Relaxed structures from a DFT study of Cl substituting for Ru at the metastable form of the coincidence interface of RuAl(110) with O-terminated α-quartz SiO2(0001)

They can include metastable forms and reference structures, such as a clean host or a free molecule. Learned potentials proposed many of the starting structures, and made any amorphous part.

A slab (Al66ClO72Ru65Si30, net moment 5.1 μB), relaxed in r2SCAN with the first 38 atoms held:
234
Lattice="0 8.4365 0 -14.9137 0 0 0 0 36.83" pbc="T T F"
Si -7.109 1.477 15.143
Si -12.149 1.539 15.18
Si -4.589 5.694 15.153
Si -9.642 5.775 15.157
Si -14.53 5.957 15.245
Si -2.191 1.655 15.305
O -5.841 2.028 15.995
O -3.254 6.054 16.011
O -13.243 0.809 16.136
O -10.845 1.827 16.102
O -10.687 4.999 16.139
O -5.65 5.104 16.231
O -13.221 6.101 16.18
O -8.434 6.204 16.172
O -8.008 0.705 16.287
O -0.905 1.721 16.315
O -3.345 1.263 16.419
O -0.666 5.483 16.441
Al -2.251 5.518 17.443
Al -5.066 1.272 17.483
Al -14.29 1.354 17.501
Ru -9.938 3.483 17.603
Ru -6.444 3.463 17.618
Al -10.987 1.09 17.748
Al -8.128 5.328 17.744
Al -11.145 5.762 17.732
Ru -9.379 7.643 17.661
Ru -12.75 7.711 17.687
Ru -3.587 7.673 17.713
Al -8.199 1.656 17.82
Ru -0.695 3.489 17.815
Al -14.022 5.457 17.786
Ru -6.732 7.784 17.778
Al -2.129 1.328 17.915
Ru -3.637 3.45 17.902
Al -5.231 5.747 17.865
Ru -0.716 7.587 17.907
Ru -12.616 3.34 17.99
O -3.821 2.892 6.539
O -10.696 7.765 6.499
O -8.731 2.829 6.588
O -1.265 7.032 6.573
O -6.33 7.067 6.593
O -13.5 3.033 6.667
O -4.757 2.113 7.599
O -12.02 5.124 7.567
O -2.284 6.343 7.618
O -9.63 2.01 7.652
O -7.226 6.28 7.683
O -12.546 6.459 7.764
Si -13.149 3.914 7.932
Si -11.302 7.564 7.981
Si -8.737 3.277 8.14
Si -3.821 3.35 8.089
Si -6.302 7.538 8.137
Si -1.308 7.549 8.105
O -1.893 0.549 8.483
O -12.093 0.378 8.633
O -4.468 4.713 8.589
O -6.962 0.453 8.654
O -9.454 4.586 8.672
O -14.401 4.666 8.666
O -12.459 2.996 9.102
O -7.486 2.982 9.124
O -2.607 3.001 9.091
O -10.189 7.081 9.075
O -5.051 7.221 9.111
O -0.148 7.215 9.167
Si -12.057 1.571 9.707
Si -2.03 1.615 9.683
Si -4.547 5.823 9.748
Si -6.997 1.593 9.787
Si -14.495 5.815 9.77
Si -9.589 5.758 9.759
O -10.56 1.695 10.328
O -0.614 1.91 10.382
O -8.135 6.031 10.436
O -5.544 1.826 10.461
O -13.072 6.064 10.488
O -3.117 6.085 10.458
O -3.047 1.03 10.809
O -8.038 1.14 10.942
O -13.062 1.202 10.948
O -5.605 5.308 10.861
O -0.61 5.372 10.948
O -10.582 5.278 10.954
Si -9.539 1.323 11.506
Si -4.471 1.254 11.524
Si -7.061 5.506 11.523
Si -14.529 1.446 11.557
Si -12.03 5.561 11.596
Si -2.06 5.598 11.58
O -4.973 8.287 12.148
O -7.488 4.095 12.197
O -2.527 4.179 12.199
O -9.949 8.375 12.235
O -0.194 0.1 12.255
O -12.525 4.218 12.345
O -9.568 2.526 12.597
O -4.301 2.311 12.748
O -14.515 2.569 12.733
O -6.953 6.622 12.694
O -11.962 6.723 12.719
O -2.001 6.704 12.778
Si -8.537 3.542 13.298
Si -3.448 3.535 13.341
Si -5.948 7.715 13.303
Si -10.984 7.83 13.34
Si -13.545 3.64 13.443
Si -1.098 7.883 13.409
O -6.798 0.495 13.922
O -11.863 0.619 13.9
O -4.43 4.652 13.942
O -9.295 4.821 13.919
O -14.431 4.823 14.111
O -2.048 0.527 14.165
O -7.825 2.781 14.526
O -5.09 7.087 14.512
O -2.517 3.05 14.593
O -10.199 7.173 14.587
O -0.129 7.316 14.581
O -12.748 2.947 14.666
Ru -6.61 1.348 19.708
Ru -12.63 1.453 19.655
Ru -3.617 5.541 19.723
Ru -9.617 5.59 19.739
Ru -0.628 1.334 19.805
Ru -9.632 1.36 19.779
Ru -3.714 1.392 19.793
Al -8.131 3.476 19.765
Ru -12.595 5.538 19.767
Ru -6.671 5.599 19.784
Ru -0.728 5.641 19.75
Al -11.116 7.683 19.75
Al -5.126 7.685 19.807
Al -14.218 3.522 19.938
Al -10.998 3.501 19.913
Al -5.219 3.5 19.859
Al -2.125 3.45 19.902
Al -14.038 7.692 19.858
Al -8.151 7.698 19.857
Al -2.239 7.737 19.889
Al -8.102 1.349 21.871
Al -14.087 1.365 21.924
Al -11.141 1.377 21.877
Al -5.171 1.375 21.921
Al -2.178 1.357 21.908
Ru -12.611 3.483 21.931
Ru -9.585 3.465 21.938
Ru -6.664 3.483 21.92
Ru -3.666 3.469 21.94
Al -14.122 5.591 21.901
Al -11.098 5.578 21.891
Al -8.149 5.603 21.897
Al -5.129 5.575 21.882
Al -2.187 5.591 21.928
Ru -12.591 7.69 21.89
Ru -9.642 7.703 21.897
Ru -6.626 7.687 21.919
Ru -3.681 7.694 21.936
Ru -0.679 7.693 21.931
Ru -0.699 3.474 21.988
Ru -12.609 1.363 24.003
Ru -9.621 1.381 23.986
Ru -6.643 1.372 24.024
Ru -3.656 1.363 24.043
Ru -0.697 1.371 24.037
Al -11.126 3.478 24.031
Al -5.143 3.469 24.042
Ru -12.616 5.585 23.991
Ru -9.615 5.571 24.007
Ru -6.63 5.574 24.012
Ru -3.67 5.587 24.045
Ru -0.694 5.578 24.036
Al -14.108 7.693 24.024
Al -11.118 7.691 23.996
Al -8.14 7.692 23.997
Al -5.148 7.696 24.045
Al -2.175 7.689 24.048
Al -14.09 3.473 24.068
Al -8.123 3.477 24.066
Al -2.198 3.476 24.091
Al -11.107 5.578 26.044
Al -14.122 1.368 26.107
Al -11.101 1.375 26.051
Al -8.132 1.359 26.08
Al -5.15 1.364 26.137
Al -14.117 5.581 26.097
Al -8.099 5.587 26.104
Al -5.169 5.58 26.145
Ru -12.608 7.694 26.104
Ru -9.648 7.69 26.1
Ru -6.643 7.693 26.118
Al -2.176 1.37 26.194
Ru -12.586 3.476 26.17
Ru -9.588 3.482 26.208
Ru -6.662 3.468 26.193
Ru -3.69 3.469 26.191
Ru -0.683 3.472 26.18
Al -2.185 5.576 26.192
Ru -3.661 7.696 26.164
Ru -0.692 7.693 26.157
Al -14.076 7.696 28.134
Al -8.194 7.721 28.086
Ru -12.539 1.404 28.188
Ru -9.672 1.356 28.194
Ru -6.67 1.36 28.237
Al -14.096 3.471 28.214
Al -2.161 3.481 28.215
Ru -12.529 5.549 28.172
Ru -9.68 5.616 28.189
Al -5.146 7.647 28.215
Al -11.209 7.703 28.22
Al -2.185 7.68 28.198
Al -5.238 3.491 28.304
Ru -6.676 5.628 28.323
Ru -3.707 5.554 28.318
Ru -3.716 1.381 28.387
Ru -0.619 1.351 28.413
Al -11.024 3.477 28.354
Ru -8.119 3.491 28.405
Ru -0.598 5.594 28.379
Al -5.29 0.933 30.243
Al -13.792 1.262 30.21
Al -2.189 1.348 30.192
Al -8.238 1.504 30.202
Al -8.328 5.309 30.245
Al -2.203 5.584 30.154
Al -13.795 5.687 30.187
Ru -7.046 7.606 30.202
Ru -9.787 7.679 30.239
Ru -11.118 1.347 30.341
Ru -11.125 5.614 30.332
Cl -11.335 3.492 31.608

A slab (Al66O72Ru66Si30, net moment 7 μB), relaxed in r2SCAN with the first 38 atoms held:
234
Lattice="0 8.4365 0 -14.9137 0 0 0 0 36.83" pbc="T T F"
Si -7.109 1.477 15.143
Si -12.149 1.539 15.18
Si -4.589 5.694 15.153
Si -9.642 5.775 15.157
Si -14.53 5.957 15.245
Si -2.191 1.655 15.305
O -5.841 2.028 15.995
O -3.254 6.054 16.011
O -13.243 0.809 16.136
O -10.845 1.827 16.102
O -10.687 4.999 16.139
O -5.65 5.104 16.231
O -13.221 6.101 16.18
O -8.434 6.204 16.172
O -8.008 0.705 16.287
O -0.905 1.721 16.315
O -3.345 1.263 16.419
O -0.666 5.483 16.441
Al -2.251 5.518 17.443
Al -5.066 1.272 17.483
Al -14.29 1.354 17.501
Ru -9.938 3.483 17.603
Ru -6.444 3.463 17.618
Al -10.987 1.09 17.748
Al -8.128 5.328 17.744
Al -11.145 5.762 17.732
Ru -9.379 7.643 17.661
Ru -12.75 7.711 17.687
Ru -3.587 7.673 17.713
Al -8.199 1.656 17.82
Ru -0.695 3.489 17.815
Al -14.022 5.457 17.786
Ru -6.732 7.784 17.778
Al -2.129 1.328 17.915
Ru -3.637 3.45 17.902
Al -5.231 5.747 17.865
Ru -0.716 7.587 17.907
Ru -12.616 3.34 17.99
O -3.822 2.891 6.539
O -10.697 7.764 6.5
O -8.731 2.831 6.587
O -1.264 7.033 6.572
O -6.332 7.067 6.593
O -13.505 3.027 6.67
O -9.629 2.009 7.649
O -4.758 2.112 7.6
O -12.026 5.123 7.555
O -2.284 6.344 7.616
O -7.227 6.279 7.684
O -12.548 6.457 7.766
Si -13.15 3.913 7.93
Si -11.303 7.562 7.982
Si -8.738 3.276 8.14
Si -3.821 3.35 8.089
Si -6.303 7.538 8.138
Si -1.307 7.549 8.104
O -1.892 0.549 8.482
O -12.094 0.375 8.635
O -4.468 4.714 8.588
O -6.963 0.452 8.655
O -9.458 4.583 8.675
O -14.401 4.665 8.667
O -12.456 2.996 9.098
O -7.487 2.981 9.124
O -2.607 3.002 9.09
O -10.189 7.079 9.073
O -5.052 7.221 9.112
O -0.148 7.215 9.167
Si -12.057 1.57 9.707
Si -2.03 1.615 9.683
Si -4.547 5.822 9.748
Si -6.998 1.593 9.787
Si -14.495 5.815 9.77
Si -9.59 5.757 9.76
O -10.56 1.694 10.328
O -0.615 1.911 10.383
O -8.135 6.03 10.435
O -5.544 1.826 10.461
O -13.072 6.064 10.488
O -3.117 6.084 10.458
O -3.047 1.03 10.808
O -8.039 1.14 10.942
O -13.062 1.205 10.948
O -5.605 5.307 10.86
O -0.61 5.372 10.948
O -10.582 5.28 10.956
Si -9.54 1.323 11.507
Si -4.471 1.254 11.524
Si -7.061 5.505 11.522
Si -14.529 1.446 11.557
Si -12.031 5.562 11.597
Si -2.06 5.599 11.58
O -4.973 8.287 12.148
O -7.489 4.095 12.196
O -2.527 4.18 12.199
O -9.95 8.374 12.235
O -0.193 0.099 12.254
O -12.526 4.218 12.344
O -9.568 2.525 12.597
O -4.3 2.311 12.747
O -14.516 2.569 12.734
O -6.953 6.622 12.693
O -11.964 6.723 12.721
O -2.001 6.704 12.778
Si -8.538 3.542 13.298
Si -3.448 3.535 13.341
Si -5.948 7.715 13.303
Si -10.985 7.829 13.34
Si -13.545 3.64 13.443
Si -1.098 7.883 13.409
O -6.799 0.495 13.922
O -11.863 0.619 13.9
O -4.43 4.652 13.942
O -9.295 4.821 13.919
O -14.432 4.823 14.111
O -2.048 0.527 14.164
O -7.825 2.78 14.526
O -5.09 7.086 14.512
O -2.517 3.05 14.593
O -10.2 7.173 14.587
O -0.129 7.316 14.581
O -12.748 2.947 14.666
Ru -6.613 1.346 19.707
Ru -12.629 1.454 19.654
Ru -3.617 5.54 19.72
Ru -9.619 5.59 19.741
Ru -0.626 1.334 19.805
Ru -9.633 1.36 19.78
Ru -3.714 1.392 19.791
Al -8.133 3.476 19.763
Ru -12.594 5.538 19.766
Ru -6.674 5.599 19.783
Ru -0.726 5.641 19.75
Al -11.116 7.683 19.752
Al -5.126 7.684 19.807
Al -2.124 3.45 19.901
Al -14.215 3.522 19.938
Al -10.999 3.5 19.915
Al -5.221 3.5 19.858
Al -14.034 7.692 19.858
Al -8.156 7.697 19.859
Al -2.237 7.737 19.887
Al -8.11 1.346 21.876
Al -14.083 1.366 21.925
Al -11.138 1.378 21.882
Al -5.173 1.373 21.916
Al -2.176 1.357 21.904
Ru -12.609 3.482 21.933
Ru -9.585 3.464 21.938
Ru -6.668 3.482 21.917
Ru -3.666 3.469 21.936
Al -14.117 5.59 21.902
Al -11.096 5.575 21.896
Al -8.156 5.604 21.902
Al -5.131 5.575 21.876
Al -2.183 5.591 21.925
Ru -12.59 7.689 21.895
Ru -9.649 7.702 21.904
Ru -6.63 7.686 21.916
Ru -3.678 7.693 21.93
Ru -0.671 7.693 21.93
Ru -0.697 3.473 21.986
Ru -12.605 1.365 24.012
Ru -9.63 1.375 24.001
Ru -6.645 1.37 24.019
Ru -3.656 1.362 24.03
Ru -0.691 1.369 24.032
Al -11.119 3.477 24.032
Al -5.147 3.467 24.034
Ru -12.612 5.582 24
Ru -9.624 5.574 24.024
Ru -6.633 5.572 24.007
Ru -3.671 5.586 24.032
Ru -0.688 5.58 24.033
Al -14.097 7.694 24.034
Al -11.131 7.69 24.018
Al -8.146 7.69 24.002
Al -5.148 7.695 24.028
Al -2.167 7.688 24.039
Al -14.09 3.472 24.065
Al -8.125 3.475 24.062
Al -2.195 3.476 24.083
Al -14.109 1.366 26.112
Al -11.127 1.375 26.091
Al -8.131 1.352 26.074
Al -5.148 1.366 26.126
Al -14.098 5.585 26.104
Al -11.137 5.576 26.088
Al -8.093 5.592 26.1
Al -5.17 5.575 26.131
Ru -12.618 7.697 26.148
Ru -9.662 7.687 26.118
Ru -6.629 7.69 26.104
Ru -3.657 7.695 26.138
Al -2.182 1.37 26.17
Ru -12.585 3.474 26.164
Ru -9.574 3.483 26.206
Ru -6.665 3.465 26.197
Ru -3.693 3.469 26.176
Ru -0.685 3.474 26.169
Al -2.194 5.576 26.167
Ru -0.684 7.691 26.153
Al -8.17 7.725 28.054
Ru -9.658 1.346 28.209
Ru -6.662 1.352 28.234
Al -14.087 3.475 28.199
Al -2.163 3.482 28.196
Ru -9.661 5.625 28.205
Al -14.077 7.697 28.214
Al -5.119 7.656 28.181
Al -2.204 7.683 28.188
Ru -0.653 1.34 28.344
Ru -12.596 1.391 28.283
Al -11.007 3.481 28.273
Al -5.233 3.489 28.302
Ru -12.586 5.566 28.271
Ru -6.666 5.637 28.336
Ru -3.713 5.55 28.307
Ru -0.636 5.607 28.314
Al -11.223 7.703 28.276
Ru -3.713 1.39 28.374
Ru -8.086 3.49 28.416
Al -2.188 5.573 30.135
Al -5.263 0.927 30.236
Al -2.163 1.365 30.176
Al -8.203 1.528 30.226
Ru -6.979 7.557 30.155
Ru -9.541 7.695 30.244
Ru -11.053 1.293 30.28
Al -14.052 1.717 30.291
Ru -12.374 3.491 30.33
Al -14.054 5.256 30.268
Al -8.333 5.258 30.289
Ru -11.046 5.694 30.274

A slab (Al66ClO72Ru65Si30, net moment 5 μB), relaxed in r2SCAN with the first 38 atoms held:
234
Lattice="0 8.4365 0 -14.9137 0 0 0 0 36.83" pbc="T T F"
Si -7.109 1.477 15.143
Si -12.149 1.539 15.18
Si -4.589 5.694 15.153
Si -9.642 5.775 15.157
Si -14.53 5.957 15.245
Si -2.191 1.655 15.305
O -5.841 2.028 15.995
O -3.254 6.054 16.011
O -13.243 0.809 16.136
O -10.845 1.827 16.102
O -10.687 4.999 16.139
O -5.65 5.104 16.231
O -13.221 6.101 16.18
O -8.434 6.204 16.172
O -8.008 0.705 16.287
O -0.905 1.721 16.315
O -3.345 1.263 16.419
O -0.666 5.483 16.441
Al -2.251 5.518 17.443
Al -5.066 1.272 17.483
Al -14.29 1.354 17.501
Ru -9.938 3.483 17.603
Ru -6.444 3.463 17.618
Al -10.987 1.09 17.748
Al -8.128 5.328 17.744
Al -11.145 5.762 17.732
Ru -9.379 7.643 17.661
Ru -12.75 7.711 17.687
Ru -3.587 7.673 17.713
Al -8.199 1.656 17.82
Ru -0.695 3.489 17.815
Al -14.022 5.457 17.786
Ru -6.732 7.784 17.778
Al -2.129 1.328 17.915
Ru -3.637 3.45 17.902
Al -5.231 5.747 17.865
Ru -0.716 7.587 17.907
Ru -12.616 3.34 17.99
O -3.821 2.891 6.539
O -10.697 7.766 6.499
O -8.728 2.832 6.585
O -1.264 7.032 6.572
O -6.33 7.067 6.592
O -13.5 3.029 6.668
O -9.626 2.01 7.647
O -4.757 2.112 7.599
O -12.022 5.123 7.565
O -2.284 6.342 7.617
O -7.225 6.279 7.683
O -12.547 6.458 7.764
Si -13.15 3.913 7.932
Si -11.303 7.563 7.981
Si -8.735 3.277 8.138
Si -3.82 3.349 8.089
Si -6.302 7.538 8.137
Si -1.307 7.548 8.104
O -1.893 0.548 8.483
O -12.094 0.376 8.634
O -4.467 4.713 8.588
O -6.962 0.452 8.654
O -9.455 4.584 8.673
O -14.402 4.665 8.666
O -12.458 2.995 9.101
O -7.484 2.982 9.122
O -2.606 3.001 9.09
O -10.189 7.079 9.073
O -5.051 7.221 9.111
O -0.148 7.215 9.167
Si -12.057 1.569 9.707
Si -2.029 1.614 9.683
Si -4.547 5.822 9.748
Si -6.997 1.593 9.786
Si -14.495 5.815 9.769
Si -9.589 5.757 9.759
O -10.559 1.693 10.327
O -0.613 1.909 10.382
O -8.134 6.03 10.434
O -5.543 1.826 10.461
O -13.071 6.062 10.487
O -3.117 6.084 10.457
O -3.046 1.029 10.809
O -8.038 1.141 10.942
O -13.061 1.202 10.949
O -5.604 5.308 10.86
O -0.609 5.371 10.948
O -10.581 5.28 10.955
Si -9.539 1.323 11.506
Si -4.47 1.254 11.524
Si -7.06 5.506 11.522
Si -14.528 1.446 11.557
Si -12.03 5.562 11.596
Si -2.06 5.599 11.58
O -4.973 8.287 12.148
O -7.488 4.095 12.197
O -2.527 4.18 12.2
O -9.948 8.375 12.235
O -0.193 0.1 12.255
O -12.524 4.219 12.345
O -9.568 2.526 12.596
O -4.3 2.311 12.748
O -14.515 2.57 12.732
O -6.953 6.622 12.693
O -11.963 6.725 12.718
O -2.001 6.704 12.778
Si -8.537 3.542 13.297
Si -3.447 3.536 13.341
Si -5.948 7.715 13.302
Si -10.984 7.83 13.34
Si -13.545 3.64 13.443
Si -1.098 7.883 13.409
O -6.798 0.495 13.922
O -11.862 0.619 13.9
O -4.43 4.652 13.942
O -9.295 4.821 13.919
O -14.431 4.823 14.111
O -2.048 0.527 14.164
O -7.826 2.78 14.526
O -5.09 7.086 14.512
O -2.516 3.05 14.593
O -10.2 7.173 14.587
O -0.129 7.316 14.581
O -12.749 2.947 14.666
Ru -6.615 1.348 19.708
Ru -12.63 1.454 19.654
Ru -3.617 5.54 19.722
Ru -9.62 5.59 19.741
Ru -0.626 1.334 19.805
Ru -9.634 1.36 19.78
Ru -3.714 1.393 19.79
Al -8.134 3.476 19.765
Ru -12.595 5.538 19.767
Ru -6.674 5.599 19.783
Ru -0.727 5.64 19.751
Al -11.117 7.683 19.752
Al -5.127 7.685 19.805
Al -14.215 3.522 19.938
Al -10.999 3.501 19.916
Al -5.222 3.5 19.859
Al -2.124 3.45 19.902
Al -14.035 7.691 19.858
Al -8.156 7.698 19.857
Al -2.238 7.736 19.885
Al -8.112 1.348 21.874
Al -14.079 1.365 21.925
Al -11.139 1.378 21.885
Al -5.173 1.374 21.912
Al -2.178 1.358 21.901
Ru -12.609 3.483 21.935
Ru -9.587 3.467 21.944
Ru -6.671 3.484 21.92
Ru -3.668 3.472 21.936
Al -14.121 5.59 21.901
Al -11.097 5.576 21.899
Al -8.155 5.607 21.897
Al -5.139 5.577 21.883
Al -2.176 5.59 21.931
Ru -12.591 7.688 21.895
Ru -9.65 7.702 21.901
Ru -6.631 7.689 21.911
Ru -3.677 7.691 21.928
Ru -0.673 7.694 21.929
Ru -0.695 3.471 21.987
Ru -12.604 1.365 24.016
Ru -9.631 1.375 24.004
Ru -6.644 1.374 24.013
Ru -3.657 1.364 24.024
Ru -0.692 1.369 24.026
Al -11.121 3.477 24.039
Al -5.153 3.473 24.037
Ru -12.619 5.577 24.007
Ru -9.617 5.575 24.027
Ru -6.652 5.573 24.018
Ru -3.67 5.587 24.026
Ru -0.674 5.577 24.047
Al -14.098 7.693 24.027
Al -11.13 7.688 24.01
Al -8.144 7.696 23.991
Al -5.152 7.694 24.018
Al -2.163 7.686 24.037
Al -14.086 3.469 24.071
Al -8.133 3.474 24.072
Al -2.191 3.479 24.081
Al -14.11 1.36 26.102
Al -11.121 1.372 26.09
Al -8.123 1.36 26.065
Al -5.154 1.374 26.114
Al -11.125 5.582 26.072
Al -5.171 5.576 26.112
Ru -12.617 7.694 26.129
Ru -9.652 7.698 26.1
Ru -6.633 7.686 26.09
Ru -3.663 7.697 26.126
Al -2.179 1.366 26.151
Ru -12.583 3.468 26.175
Ru -9.59 3.483 26.222
Ru -6.68 3.482 26.201
Ru -3.692 3.471 26.167
Ru -0.674 3.473 26.173
Al -14.063 5.575 26.166
Al -8.143 5.59 26.162
Al -2.195 5.574 26.16
Ru -0.675 7.675 26.151
Al -8.146 7.713 28.039
Ru -9.625 1.35 28.193
Ru -12.599 1.368 28.245
Ru -6.662 1.375 28.216
Al -14.084 3.466 28.235
Al -2.166 3.481 28.186
Al -14.052 7.659 28.213
Al -11.207 7.725 28.232
Al -5.121 7.685 28.175
Al -2.215 7.678 28.169
Ru -0.661 1.316 28.313
Ru -3.7 1.397 28.349
Al -11.011 3.448 28.333
Al -5.232 3.482 28.292
Ru -12.498 5.538 28.313
Ru -6.619 5.643 28.308
Ru -3.728 5.555 28.289
Ru -0.661 5.601 28.32
Ru -9.75 5.664 28.273
Ru -8.12 3.532 28.433
Al -2.226 5.581 30.124
Al -5.24 1.006 30.218
Ru -11.045 1.271 30.247
Al -2.16 1.353 30.157
Al -14.064 1.586 30.228
Al -8.181 1.572 30.216
Al -14.096 5.366 30.173
Al -8.231 5.354 30.218
Ru -6.928 7.636 30.154
Ru -9.459 7.773 30.171
Ru -12.475 3.354 30.379
Cl -13.302 4.914 32.182

A slab (Al66ClO72Ru65Si30, net moment 3.5 μB), relaxed in r2SCAN with the first 38 atoms held:
234
Lattice="0 8.4365 0 -14.9137 0 0 0 0 36.83" pbc="T T F"
Si -7.109 1.477 15.143
Si -12.149 1.539 15.18
Si -4.589 5.694 15.153
Si -9.642 5.775 15.157
Si -14.53 5.957 15.245
Si -2.191 1.655 15.305
O -5.841 2.028 15.995
O -3.254 6.054 16.011
O -13.243 0.809 16.136
O -10.845 1.827 16.102
O -10.687 4.999 16.139
O -5.65 5.104 16.231
O -13.221 6.101 16.18
O -8.434 6.204 16.172
O -8.008 0.705 16.287
O -0.905 1.721 16.315
O -3.345 1.263 16.419
O -0.666 5.483 16.441
Al -2.251 5.518 17.443
Al -5.066 1.272 17.483
Al -14.29 1.354 17.501
Ru -9.938 3.483 17.603
Ru -6.444 3.463 17.618
Al -10.987 1.09 17.748
Al -8.128 5.328 17.744
Al -11.145 5.762 17.732
Ru -9.379 7.643 17.661
Ru -12.75 7.711 17.687
Ru -3.587 7.673 17.713
Al -8.199 1.656 17.82
Ru -0.695 3.489 17.815
Al -14.022 5.457 17.786
Ru -6.732 7.784 17.778
Al -2.129 1.328 17.915
Ru -3.637 3.45 17.902
Al -5.231 5.747 17.865
Ru -0.716 7.587 17.907
Ru -12.616 3.34 17.99
O -3.82 2.891 6.539
O -10.695 7.763 6.498
O -8.729 2.831 6.587
O -1.263 7.031 6.573
O -6.33 7.068 6.592
O -13.498 3.03 6.667
O -9.627 2.01 7.649
O -4.757 2.112 7.599
O -12.021 5.123 7.563
O -2.283 6.341 7.617
O -7.225 6.279 7.683
O -12.545 6.458 7.764
Si -13.148 3.913 7.931
Si -11.301 7.563 7.981
Si -8.735 3.276 8.139
Si -3.82 3.349 8.089
Si -6.301 7.538 8.138
Si -1.307 7.547 8.105
O -1.893 0.546 8.483
O -12.092 0.377 8.633
O -4.466 4.712 8.589
O -6.962 0.451 8.655
O -9.454 4.584 8.673
O -14.4 4.664 8.665
O -12.456 2.996 9.101
O -7.484 2.982 9.123
O -2.605 3 9.09
O -10.188 7.08 9.073
O -5.05 7.22 9.111
O -0.147 7.214 9.167
Si -12.056 1.57 9.707
Si -2.029 1.614 9.683
Si -4.546 5.822 9.748
Si -6.996 1.593 9.787
Si -14.494 5.814 9.769
Si -9.588 5.758 9.759
O -10.558 1.693 10.327
O -0.612 1.908 10.381
O -8.133 6.031 10.435
O -5.542 1.826 10.461
O -13.071 6.061 10.487
O -3.116 6.084 10.458
O -3.045 1.03 10.81
O -8.037 1.142 10.943
O -13.06 1.202 10.948
O -5.603 5.308 10.861
O -0.609 5.37 10.947
O -10.58 5.279 10.955
Si -9.538 1.324 11.506
Si -4.47 1.254 11.524
Si -7.059 5.506 11.523
Si -14.527 1.446 11.556
Si -12.029 5.562 11.597
Si -2.059 5.598 11.579
O -4.972 8.287 12.148
O -7.487 4.095 12.197
O -2.526 4.18 12.2
O -9.947 8.375 12.236
O -0.191 0.101 12.256
O -12.522 4.219 12.348
O -9.568 2.527 12.596
O -4.301 2.311 12.748
O -14.514 2.572 12.73
O -6.952 6.622 12.693
O -11.962 6.727 12.717
O -1.999 6.704 12.777
Si -8.537 3.542 13.297
Si -3.447 3.536 13.341
Si -5.947 7.715 13.303
Si -10.983 7.83 13.34
Si -13.544 3.641 13.443
Si -1.097 7.883 13.409
O -6.798 0.495 13.923
O -11.862 0.62 13.9
O -4.43 4.652 13.942
O -9.294 4.822 13.919
O -14.431 4.824 14.111
O -2.048 0.527 14.164
O -7.825 2.78 14.526
O -5.09 7.087 14.512
O -2.516 3.05 14.593
O -10.201 7.173 14.587
O -0.129 7.316 14.582
O -12.75 2.947 14.667
Ru -6.61 1.348 19.708
Ru -12.63 1.453 19.655
Ru -3.617 5.541 19.723
Ru -9.617 5.591 19.74
Ru -0.628 1.334 19.805
Ru -9.632 1.36 19.779
Ru -3.714 1.392 19.793
Al -8.131 3.476 19.765
Ru -12.595 5.539 19.767
Ru -6.671 5.599 19.784
Ru -0.728 5.642 19.75
Al -11.116 7.683 19.75
Al -5.126 7.685 19.807
Al -14.218 3.522 19.938
Al -10.998 3.501 19.913
Al -5.219 3.5 19.859
Al -2.126 3.45 19.902
Al -14.038 7.692 19.858
Al -8.151 7.698 19.857
Al -2.24 7.737 19.889
Al -8.102 1.349 21.871
Al -14.087 1.365 21.924
Al -11.141 1.377 21.877
Al -5.171 1.375 21.921
Al -2.178 1.358 21.907
Ru -12.611 3.483 21.931
Ru -9.585 3.465 21.938
Ru -6.664 3.483 21.92
Ru -3.666 3.469 21.94
Al -14.122 5.592 21.901
Al -11.098 5.578 21.891
Al -8.149 5.603 21.897
Al -5.129 5.575 21.882
Al -2.187 5.591 21.928
Ru -12.591 7.691 21.889
Ru -9.642 7.703 21.897
Ru -6.626 7.687 21.919
Ru -3.681 7.694 21.937
Ru -0.679 7.693 21.931
Ru -0.699 3.474 21.988
Ru -12.609 1.363 24.003
Ru -9.621 1.381 23.986
Ru -6.643 1.371 24.024
Ru -3.657 1.362 24.042
Ru -0.697 1.371 24.036
Al -11.125 3.478 24.031
Al -5.143 3.469 24.041
Ru -12.616 5.586 23.991
Ru -9.614 5.572 24.008
Ru -6.63 5.574 24.013
Ru -3.67 5.587 24.045
Ru -0.694 5.578 24.035
Al -14.108 7.694 24.023
Al -11.118 7.691 23.996
Al -8.139 7.692 23.997
Al -5.148 7.696 24.046
Al -2.175 7.689 24.048
Al -14.09 3.473 24.068
Al -8.122 3.477 24.066
Al -2.198 3.476 24.09
Al -11.108 5.578 26.044
Al -14.122 1.369 26.107
Al -11.101 1.376 26.053
Al -8.133 1.359 26.082
Al -5.149 1.365 26.136
Al -14.117 5.582 26.098
Al -8.1 5.588 26.106
Al -5.169 5.58 26.144
Ru -12.608 7.696 26.103
Ru -9.647 7.691 26.101
Ru -6.643 7.692 26.12
Al -2.175 1.37 26.192
Ru -12.586 3.476 26.169
Ru -9.587 3.483 26.206
Ru -6.662 3.468 26.193
Ru -3.689 3.469 26.19
Ru -0.683 3.473 26.179
Al -2.185 5.576 26.192
Ru -3.662 7.696 26.164
Ru -0.692 7.693 26.156
Al -14.075 7.697 28.133
Al -8.195 7.72 28.093
Ru -12.541 1.406 28.192
Ru -9.671 1.357 28.194
Ru -6.668 1.36 28.235
Al -14.096 3.472 28.213
Al -2.16 3.482 28.214
Ru -12.53 5.549 28.175
Ru -9.682 5.617 28.186
Al -5.146 7.648 28.217
Al -11.21 7.704 28.22
Al -2.186 7.681 28.198
Al -11.024 3.479 28.348
Al -5.235 3.49 28.303
Ru -6.673 5.626 28.321
Ru -3.708 5.554 28.319
Ru -3.714 1.382 28.386
Ru -0.62 1.351 28.409
Ru -8.115 3.493 28.406
Ru -0.599 5.595 28.377
Al -5.285 0.939 30.241
Al -13.803 1.261 30.21
Al -2.186 1.35 30.191
Al -8.232 1.494 30.198
Al -8.326 5.32 30.24
Al -2.201 5.583 30.154
Al -13.799 5.687 30.187
Ru -7.032 7.609 30.206
Ru -9.791 7.682 30.237
Ru -11.118 1.341 30.345
Ru -11.123 5.605 30.34
Cl -11.328 3.484 31.615
